Relaxed structures from a DFT study of As on Ga's site at the Ga core of the Frank partial of vacancy type in GaAs (F-43m)

They can include metastable forms and reference structures, such as a clean host or a free molecule. Learned potentials proposed many of the starting structures, and made any amorphous part.

The defect in the dipole's cell (As309Ga307), relaxed in r2SCAN:
616
Lattice="21.3215 -21.2769 -1.8854 20.0624 21.2769 1.9412 0 0 16.0337" pbc="T T T"
Ga 26.29 -11.032 0.035
As 26.292 -8.574 0.046
Ga 28.541 -7.611 0.015
As 33.079 -7.454 0.023
Ga 7.865 -6.644 0.04
Ga 35.284 -6.263 0.044
As 28.514 -5.203 0.046
As 7.913 -4.173 0.03
Ga 30.564 -3.892 0.044
As 35.305 -3.737 0.027
Ga 10.275 -3.619 -0.03
Ga 3.358 -2.956 0.026
Ga 37.659 -2.85 0.041
Ga 29.555 -1.7 0.007
Ga 26.369 -1.201 -0.044
As 3.503 -0.471 0.04
As 37.736 -0.355 0.031
As 19.113 -18.34 0.08
Ga 21.499 -17.576 0.088
As 21.587 -15.113 0.07
Ga 23.943 -14.332 0.061
Ga 16.954 -14.095 0.07
As 23.972 -11.869 0.055
As 17.006 -11.631 0.068
Ga 19.351 -10.943 0.066
Ga 12.429 -10.406 0.072
As 19.383 -8.494 0.068
As 12.444 -7.951 0.088
Ga 21.706 -7.748 0.062
Ga 14.811 -7.391 0.061
As 21.714 -5.302 0.069
As 14.843 -4.959 0.066
Ga 24.018 -4.539 0.06
Ga 17.188 -4.327 0.076
As 24.11 -2.104 0.082
As 17.235 -1.908 0.101
Ga 19.548 -1.171 0.085
Ga 12.691 -0.592 0.104
Ga 14.95 2.123 0.225
As 12.595 1.74 0.879
Ga 9.473 7.578 1.792
Ga 31.972 1.012 1.943
As 7.361 6.191 1.943
As 14.092 7.66 1.927
As 9.533 10.039 1.884
As 16.309 11.027 1.949
Ga 11.69 11.336 1.909
Ga 27.462 -14.281 2.039
As 27.476 -11.777 2.047
Ga 29.687 -10.608 2.024
As 29.76 -8.141 2.043
Ga 31.904 -6.793 2.032
As 31.944 -4.281 2.008
As 4.507 -3.836 2.029
Ga 6.895 -3.167 2.033
Ga 34.098 -2.934 2.022
As 7.174 -0.652 2.024
As 34.123 -0.311 2.007
Ga 4.817 0.32 2.02
Ga 38.966 0.457 2.04
As 4.971 2.822 2.01
As 32.176 3.495 1.983
Ga 7.377 3.612 2.02
Ga 34.559 4.042 2.003
As 25.305 4.346 2.025
As 18.535 4.525 2.049
Ga 27.652 4.911 2.014
Ga 20.824 5.303 2.031
As 34.661 6.526 2.001
As 27.727 7.347 1.997
As 20.845 7.742 1.994
Ga 30.103 7.859 1.993
Ga 23.161 8.475 1.996
Ga 16.338 8.586 1.965
As 30.124 10.317 1.991
As 23.189 10.919 1.979
Ga 25.529 11.599 1.984
Ga 18.615 11.866 1.962
As 25.563 14.047 1.973
As 18.641 14.322 1.95
Ga 20.981 15.104 1.961
As 21.05 17.564 1.953
As 22.685 -18.404 2.097
Ga 17.947 -17.487 2.083
As 25.122 -15.142 2.068
As 18.068 -15.009 2.074
Ga 20.429 -14.273 2.076
As 20.483 -11.81 2.07
As 13.546 -11.34 2.065
Ga 22.819 -11.038 2.062
Ga 15.898 -10.718 2.072
As 22.845 -8.58 2.064
As 15.92 -8.267 2.076
Ga 25.155 -7.756 2.058
As 8.957 -7.572 2.051
Ga 18.266 -7.623 2.072
Ga 11.306 -6.967 2.062
As 25.152 -5.302 2.07
As 18.29 -5.186 2.079
As 11.321 -4.483 2.071
Ga 20.603 -4.454 2.074
Ga 27.422 -4.394 2.062
Ga 13.728 -4.115 2.071
As 20.675 -2.018 2.075
As 27.684 -1.949 2.086
As 13.697 -1.719 2.081
Ga 22.978 -1.246 2.083
Ga 16.072 -1.073 2.09
As 22.988 1.179 2.058
As 16.252 1.318 2.099
Ga 25.302 1.936 2.051
Ga 18.52 2.095 2.073
Ga 13.992 5.267 2.133
As 11.569 4.749 2.544
As 12.742 1.5 3.394
As 10.849 6.889 3.666
As 30.629 0.501 3.934
Ga 12.897 8.286 3.909
As 12.891 10.719 3.925
As 15.154 14.251 3.939
As 17.512 17.599 3.94
As 19.98 20.878 3.942
As 12.445 -7.942 4.043
Ga 28.535 -7.511 4.042
As 33.077 -7.457 4.044
Ga 30.635 -3.757 3.974
As 35.295 -3.733 4.041
Ga 3.358 -2.959 4.025
As 29.438 -1.605 3.969
As 3.507 -0.475 3.998
As 37.73 -0.353 4.042
Ga 1.17 0.399 3.991
Ga 35.387 0.52 4.016
Ga 15.039 2.114 4.035
As 8.554 2.616 4.048
As 35.628 3.05 4.013
Ga 3.753 3.657 3.995
As 28.743 4.08 4.029
As 21.913 4.451 4.042
Ga 31.125 4.473 4.008
Ga 24.223 5.182 4.044
As 31.212 6.93 4.001
Ga 33.576 7.476 4.009
As 24.273 7.613 3.999
As 17.439 7.781 3.989
Ga 26.613 8.265 3.981
Ga 19.736 8.586 3.999
As 26.643 10.7 3.981
As 19.75 11.034 3.973
Ga 29.015 11.244 3.993
Ga 15.133 11.773 3.951
Ga 22.077 11.795 3.98
As 22.122 14.252 3.968
Ga 24.476 14.966 3.979
Ga 17.472 15.13 3.951
Ga 19.879 18.4 3.952
As 19.114 -18.34 4.092
Ga 21.501 -17.578 4.102
As 21.587 -15.113 4.083
Ga 23.944 -14.331 4.076
Ga 16.942 -14.111 4.076
As 23.971 -11.863 4.068
As 16.998 -11.646 4.073
Ga 19.344 -10.953 4.074
Ga 26.287 -11.014 4.052
Ga 12.434 -10.398 4.055
As 19.374 -8.504 4.075
As 26.304 -8.546 4.061
Ga 21.696 -7.759 4.07
Ga 14.808 -7.373 4.086
Ga 7.858 -6.64 4.055
Ga 35.282 -6.26 4.052
As 21.7 -5.316 4.077
As 28.548 -5.091 4.084
As 14.832 -4.936 4.098
Ga 23.996 -4.539 4.075
Ga 17.182 -4.325 4.084
As 7.9 -4.166 4.061
Ga 37.651 -2.849 4.055
As 24.049 -2.109 4.1
As 17.231 -1.906 4.075
Ga 26.324 -1.262 4.13
Ga 19.541 -1.166 4.068
Ga 12.703 -0.786 4.14
Ga 8.247 0.114 4.149
As 26.406 1.121 4.058
As 19.558 1.264 4.102
Ga 21.859 2.018 4.064
As 15.169 4.508 4.093
Ga 17.431 5.348 4.052
Ga 10.267 -3.643 4.177
Ga 11.027 3.095 4.258
As 10.349 -1.224 4.818
Ga 28.644 1.773 4.772
Ga 9.559 7.335 5.79
As 9.601 9.886 5.837
As 7.35 6.153 5.904
As 13.994 7.53 5.942
Ga 11.687 11.321 5.928
As 27.491 -11.794 6.042
Ga 29.717 -10.652 5.958
As 29.776 -8.17 6.011
Ga 31.881 -6.745 6.027
As 31.886 -4.214 6.028
As 4.471 -3.851 6.038
Ga 34.085 -2.946 6.047
As 34.161 -0.34 6.028
Ga 4.669 0.341 6.029
Ga 31.972 0.849 6.012
As 4.954 2.824 5.999
As 32.153 3.394 5.995
Ga 7.377 3.604 6.02
Ga 34.529 4.011 6.015
As 25.341 4.328 6.03
Ga 27.674 5.033 6.011
Ga 20.808 5.291 6.047
As 34.647 6.501 6.015
As 27.712 7.435 6.001
As 20.857 7.733 5.999
Ga 30.105 7.872 6.002
Ga 16.251 8.518 5.983
Ga 23.17 8.477 6
As 30.13 10.327 5.999
As 23.19 10.919 5.985
As 16.285 10.981 5.961
Ga 25.534 11.579 5.99
Ga 18.594 11.844 5.973
As 25.563 14.034 5.985
As 18.631 14.307 5.959
Ga 20.973 15.095 5.968
As 21.048 17.559 5.957
As 22.696 -18.403 6.11
Ga 17.939 -17.49 6.092
As 25.14 -15.143 6.076
As 18.06 -15.011 6.083
Ga 20.42 -14.277 6.083
Ga 27.496 -14.302 6.05
As 20.475 -11.815 6.078
As 13.532 -11.325 6.072
Ga 22.809 -11.045 6.071
Ga 15.892 -10.736 6.077
As 22.831 -8.59 6.074
As 15.917 -8.291 6.078
Ga 25.137 -7.766 6.065
As 8.972 -7.579 6.056
Ga 18.26 -7.632 6.08
Ga 11.355 -7.095 6.075
As 25.127 -5.322 6.078
As 18.279 -5.197 6.086
As 11.407 -4.667 6.085
Ga 20.591 -4.464 6.081
Ga 27.379 -4.399 6.111
Ga 13.741 -4.012 6.105
Ga 6.837 -3.167 6.062
As 20.617 -2.029 6.089
As 13.848 -1.567 6.148
Ga 22.915 -1.257 6.093
Ga 16.195 -1.032 6.098
As 6.925 -0.636 6.085
Ga 38.973 0.455 6.051
As 22.944 1.168 6.064
As 16.053 1.371 6.142
Ga 25.235 1.896 6.056
Ga 18.386 2.109 6.09
As 18.507 4.535 6.076
Ga 13.897 5.081 6.079
As 27.504 -1.982 6.231
As 12.108 3.438 6.392
As 10.379 -1.188 7.344
Ga 28.618 1.776 7.256
As 10.706 6.87 7.846
Ga 29.461 -1.707 7.893
Ga 12.831 8.208 7.939
As 12.877 10.67 7.936
As 15.146 14.246 7.948
As 17.513 17.6 7.949
Ga 28.542 -7.617 8.04
As 33.064 -7.431 8.036
As 7.915 -4.173 8.046
Ga 10.277 -3.619 7.986
Ga 3.357 -2.956 8.043
Ga 8.334 0.21 7.964
Ga 1.168 0.4 8.031
As 30.551 0.455 7.986
As 8.587 2.825 8.047
As 35.621 3.042 8.023
Ga 3.772 3.657 8.004
As 28.728 4.081 7.995
As 21.92 4.449 8.046
Ga 31.114 4.456 7.993
Ga 24.226 5.186 8.015
As 31.206 6.919 8.001
Ga 33.565 7.484 8.014
As 24.27 7.616 8.01
As 17.447 7.78 7.984
Ga 26.612 8.261 8.021
Ga 19.742 8.583 7.993
As 26.64 10.696 8.004
As 19.75 11.031 7.979
Ga 29.01 11.241 8.002
Ga 15.114 11.76 7.956
Ga 22.075 11.79 7.986
As 22.113 14.245 7.976
Ga 24.462 14.955 7.983
Ga 17.468 15.128 7.959
Ga 19.885 18.403 7.96
As 20.004 20.881 7.951
As 19.11 -18.342 8.098
Ga 21.496 -17.578 8.105
As 21.585 -15.115 8.087
Ga 23.942 -14.335 8.078
Ga 16.943 -14.106 8.087
As 23.97 -11.873 8.071
As 16.997 -11.641 8.085
Ga 19.342 -10.953 8.083
Ga 26.288 -11.036 8.053
Ga 12.427 -10.409 8.088
As 26.291 -8.58 8.06
As 19.37 -8.505 8.085
As 12.442 -7.954 8.104
Ga 21.69 -7.761 8.08
Ga 14.809 -7.393 8.078
Ga 7.865 -6.643 8.055
Ga 35.277 -6.256 8.063
As 21.689 -5.319 8.087
As 28.534 -5.217 8.07
As 14.84 -4.962 8.083
Ga 23.983 -4.543 8.084
Ga 17.184 -4.33 8.094
Ga 30.555 -3.836 8.055
As 35.291 -3.732 8.059
Ga 37.649 -2.85 8.065
As 23.96 -2.113 8.131
As 17.224 -1.91 8.12
Ga 26.204 -1.266 8.146
Ga 19.533 -1.171 8.109
Ga 12.698 -0.594 8.117
As 3.502 -0.47 8.057
As 37.724 -0.354 8.056
Ga 35.375 0.513 8.05
As 26.394 1.12 8.054
As 19.563 1.259 8.065
Ga 21.862 2.015 8.068
As 15.11 4.524 8.123
Ga 17.386 5.35 8.085
Ga 14.953 2.12 8.241
Ga 10.73 4.363 8.166
As 12.597 1.738 8.893
Ga 9.473 7.58 9.803
As 14.092 7.66 9.944
As 9.534 10.041 9.893
Ga 11.683 11.353 9.922
Ga 29.691 -10.622 10.039
As 31.893 -4.264 10.049
As 4.509 -3.837 10.045
Ga 6.896 -3.167 10.049
As 7.176 -0.652 10.04
As 34.077 -0.309 10.04
Ga 4.818 0.32 10.035
Ga 31.877 0.974 10.005
Ga 25.297 1.957 10.049
As 4.972 2.822 10.025
As 32.156 3.46 10.01
Ga 7.377 3.613 10.035
Ga 34.539 4.025 10.023
As 25.296 4.362 10.043
Ga 27.645 4.912 10.019
Ga 20.824 5.303 10.048
As 7.362 6.191 9.957
As 34.649 6.512 10.019
As 27.725 7.347 10.009
As 20.846 7.742 10.01
Ga 30.102 7.854 10.008
Ga 23.16 8.477 10.01
Ga 16.339 8.586 9.981
As 30.123 10.313 10.006
As 23.189 10.921 9.994
As 16.309 11.028 9.966
Ga 25.529 11.598 9.997
Ga 18.615 11.866 9.979
As 25.564 14.047 9.989
As 18.641 14.322 9.967
Ga 20.981 15.103 9.978
As 21.05 17.564 9.97
As 22.685 -18.405 10.113
Ga 17.942 -17.49 10.099
As 25.121 -15.145 10.085
As 18.064 -15.012 10.091
Ga 20.425 -14.276 10.092
Ga 27.462 -14.285 10.055
As 20.479 -11.813 10.086
As 27.476 -11.784 10.063
As 13.545 -11.34 10.082
Ga 22.815 -11.043 10.077
Ga 15.896 -10.719 10.088
As 22.84 -8.586 10.079
As 15.917 -8.269 10.093
As 29.768 -8.162 10.059
Ga 25.149 -7.762 10.066
As 8.958 -7.57 10.066
Ga 18.263 -7.626 10.091
Ga 11.307 -6.966 10.079
Ga 31.894 -6.773 10.053
As 25.15 -5.312 10.073
As 18.283 -5.189 10.1
As 11.321 -4.482 10.088
Ga 20.594 -4.457 10.095
Ga 27.412 -4.385 10.061
Ga 13.728 -4.115 10.089
Ga 34.063 -2.934 10.055
As 20.628 -2.019 10.121
As 27.712 -1.954 10.06
As 13.695 -1.719 10.101
Ga 22.915 -1.241 10.134
Ga 16.07 -1.073 10.113
Ga 38.961 0.455 10.059
As 22.982 1.184 10.079
As 16.252 1.317 10.118
Ga 18.52 2.095 10.091
As 18.536 4.524 10.067
Ga 13.993 5.267 10.149
As 11.569 4.752 10.559
As 12.741 1.502 11.409
As 10.848 6.892 11.681
Ga 12.894 8.29 11.922
As 12.887 10.725 11.936
Ga 3.36 -2.96 12.04
Ga 29.53 -1.694 11.962
As 3.509 -0.475 12.013
Ga 1.172 0.398 12.006
As 30.534 0.497 12.017
Ga 35.369 0.516 12.034
As 35.622 3.047 12.031
Ga 3.753 3.655 12.011
As 28.735 4.112 12.046
Ga 31.123 4.471 12.027
As 31.211 6.93 12.018
Ga 33.574 7.477 12.026
As 24.271 7.623 12.017
As 17.439 7.781 12.005
Ga 26.613 8.268 11.994
Ga 19.736 8.586 12.016
As 26.643 10.703 11.995
As 19.751 11.034 11.99
Ga 29.016 11.246 12.007
Ga 15.131 11.775 11.967
Ga 22.078 11.794 11.996
As 15.15 14.252 11.955
As 22.123 14.251 11.985
Ga 24.477 14.965 11.995
Ga 17.47 15.13 11.968
As 17.51 17.599 11.959
Ga 19.878 18.4 11.969
As 19.977 20.877 11.96
As 19.115 -18.342 12.106
Ga 21.5 -17.58 12.117
As 21.585 -15.117 12.099
Ga 23.94 -14.338 12.092
Ga 16.946 -14.106 12.093
As 23.963 -11.874 12.084
As 17.002 -11.641 12.09
Ga 26.277 -11.035 12.068
Ga 19.347 -10.949 12.091
Ga 12.436 -10.393 12.071
As 26.284 -8.575 12.073
As 19.379 -8.499 12.092
As 12.446 -7.939 12.06
Ga 21.702 -7.754 12.085
Ga 28.517 -7.58 12.052
As 33.075 -7.458 12.056
Ga 14.81 -7.371 12.104
Ga 7.858 -6.639 12.071
Ga 35.279 -6.261 12.07
As 21.709 -5.309 12.093
As 28.504 -5.183 12.072
As 14.832 -4.934 12.117
Ga 24.01 -4.542 12.081
Ga 17.182 -4.324 12.106
As 7.9 -4.165 12.078
Ga 30.555 -3.867 12.053
As 35.287 -3.735 12.057
Ga 37.645 -2.849 12.072
As 24.091 -2.109 12.102
As 17.22 -1.905 12.107
Ga 19.526 -1.162 12.111
Ga 26.362 -1.237 12.058
As 37.719 -0.353 12.059
As 26.393 1.146 12.067
As 19.556 1.268 12.124
Ga 21.857 2.023 12.081
Ga 15.038 2.115 12.053
As 8.553 2.617 12.064
As 15.169 4.508 12.109
As 21.911 4.456 12.063
Ga 24.218 5.194 12.062
Ga 17.431 5.349 12.068
Ga 10.266 -3.643 12.194
Ga 12.701 -0.784 12.159
Ga 8.247 0.114 12.166
Ga 11.026 3.097 12.273
As 10.347 -1.223 12.836
Ga 28.615 1.82 12.798
Ga 9.56 7.331 13.808
As 7.349 6.151 13.921
As 9.602 9.879 13.855
Ga 11.686 11.319 13.943
Ga 29.719 -10.662 13.98
As 29.777 -8.184 14.029
As 34.139 -0.333 14.046
Ga 4.668 0.34 14.045
Ga 31.941 0.869 14.014
As 4.954 2.823 14.015
As 32.159 3.41 14.018
Ga 7.377 3.603 14.037
Ga 34.532 4.021 14.033
As 25.343 4.344 14.046
Ga 27.674 5.057 14.031
As 34.652 6.509 14.032
As 13.992 7.531 13.955
As 27.712 7.454 14.02
As 20.857 7.736 14.018
Ga 30.107 7.883 14.015
Ga 16.25 8.518 13.998
Ga 23.17 8.479 14.021
As 30.132 10.335 14.014
As 23.19 10.92 14.004
As 16.284 10.981 13.976
Ga 25.535 11.579 14.007
Ga 18.594 11.843 13.989
As 25.563 14.034 14.002
As 18.632 14.305 13.974
Ga 20.974 15.094 13.984
As 21.05 17.557 13.972
As 22.696 -18.403 14.126
Ga 17.945 -17.486 14.106
As 25.139 -15.144 14.093
As 18.065 -15.007 14.1
Ga 20.424 -14.273 14.1
Ga 27.496 -14.305 14.068
As 20.48 -11.809 14.095
As 27.49 -11.798 14.06
As 13.539 -11.314 14.089
Ga 22.814 -11.038 14.088
Ga 15.899 -10.727 14.094
As 22.842 -8.58 14.09
As 15.924 -8.283 14.095
Ga 25.151 -7.757 14.079
As 8.971 -7.577 14.074
Ga 18.268 -7.625 14.098
Ga 11.356 -7.094 14.092
Ga 31.892 -6.772 14.054
As 25.154 -5.306 14.086
As 18.29 -5.19 14.104
As 11.406 -4.666 14.102
Ga 20.604 -4.457 14.098
Ga 27.414 -4.379 14.081
As 31.889 -4.254 14.059
Ga 13.74 -4.01 14.123
As 4.471 -3.852 14.055
Ga 6.837 -3.167 14.079
Ga 34.079 -2.944 14.06
As 20.657 -2.023 14.109
As 27.765 -1.953 14.063
Ga 22.972 -1.256 14.104
Ga 16.186 -1.029 14.124
As 6.924 -0.636 14.101
Ga 38.977 0.454 14.061
As 22.945 1.171 14.083
Ga 25.225 1.916 14.06
Ga 18.383 2.114 14.109
As 18.505 4.539 14.095
Ga 13.895 5.082 14.093
Ga 20.806 5.295 14.067
As 13.841 -1.565 14.17
As 16.05 1.373 14.161
As 12.106 3.439 14.407
Ga 28.632 1.829 15.272
As 10.375 -1.187 15.363
As 10.705 6.868 15.866
As 12.878 10.666 15.95
Ga 8.331 0.21 15.982
Ga 1.169 0.4 16.046
As 30.559 0.496 16.025
Ga 35.394 0.516 16.047
As 35.629 3.048 16.036
Ga 3.772 3.656 16.021
As 28.744 4.122 16.016
Ga 31.131 4.489 16.003
Ga 24.228 5.184 16.038
As 31.214 6.944 16.017
Ga 33.575 7.498 16.029
As 24.271 7.615 16.03
As 17.446 7.782 16.001
Ga 12.831 8.205 15.954
Ga 26.611 8.265 16.044
Ga 19.741 8.584 16.011
As 26.639 10.699 16.024
As 19.75 11.031 15.996
Ga 29.01 11.243 16.019
Ga 15.114 11.757 15.972
Ga 22.075 11.79 16.004
As 15.149 14.243 15.961
As 22.113 14.245 15.993
Ga 24.463 14.955 16
Ga 17.47 15.127 15.974
As 17.518 17.598 15.96
Ga 19.889 18.402 15.974
As 20.007 20.88 15.965
As 26.416 1.17 16.057
As 19.564 1.26 16.082
Ga 21.863 2.017 16.086
As 8.586 2.825 16.065
As 21.922 4.45 16.064
As 15.107 4.526 16.139
Ga 17.384 5.352 16.103
Ga 10.73 4.361 16.184
